Relaxed crystal structures

Cs2Hg3S4 (Ibam), relaxed in PBE:
{"group": "Ibam", "cell": {"a": 6.463, "b": 11.936, "c": 14.655}, "sites": [["Cs", "8j", 0.2441, 0.3781, 0], ["Hg", "4a", 0, 0, 0.25], ["Hg", "8g", 0, 0.3458, 0.25], ["S", "16k", 0.2246, 0.1305, 0.1443]]}

Cs3VS4 (Cmc21), relaxed in PBE:
{"group": "Cmc2_1", "cell": {"a": 12.729, "b": 9.851, "c": 9.632}, "sites": [["Cs", "4a", 0, 0.8773, 0.95], ["Cs", "8b", 0.1983, 0.4694, 0.3007], ["V", "4a", 0, 0.2629, 0.0162], ["S", "8b", 0.1401, 0.1757, 0.1103], ["S", "4a", 0, 0.4803, 1.0479], ["S", "4a", 0, 0.2166, 0.7998]]}

CsScS2 (R-3m), relaxed in PBE:
{"group": "R-3m", "cell": {"a": 3.901, "c": 23.855}, "sites": [["Cs", "3a", 0, 0, 0], ["Sc", "3b", 0, 0, 0.5], ["S", "6c", 0, 0, 0.2244]]}

Cs2Ag2TiS4 (P42/mcm), relaxed in PBE:
{"group": "P4_2/mcm", "cell": {"a": 6.095, "c": 13.986}, "sites": [["Cs", "4i", 0.2656, 0.2656, 0], ["Ti", "2b", 0, 0, 0.25], ["Ag", "4e", 0, 0.5, 0.25], ["S", "8o", 0.214, 0.214, 0.3488]]}

Cs4TiS4 (P-43m), relaxed in PBE:
{"group": "P-43m", "cell": {"a": 7.046}, "sites": [["Ti", "1a", 0, 0, 0], ["S", "4e", 0.1881, 0.1881, 0.1881], ["Cs", "4e", 0.7114, 0.7114, 0.7114]]}
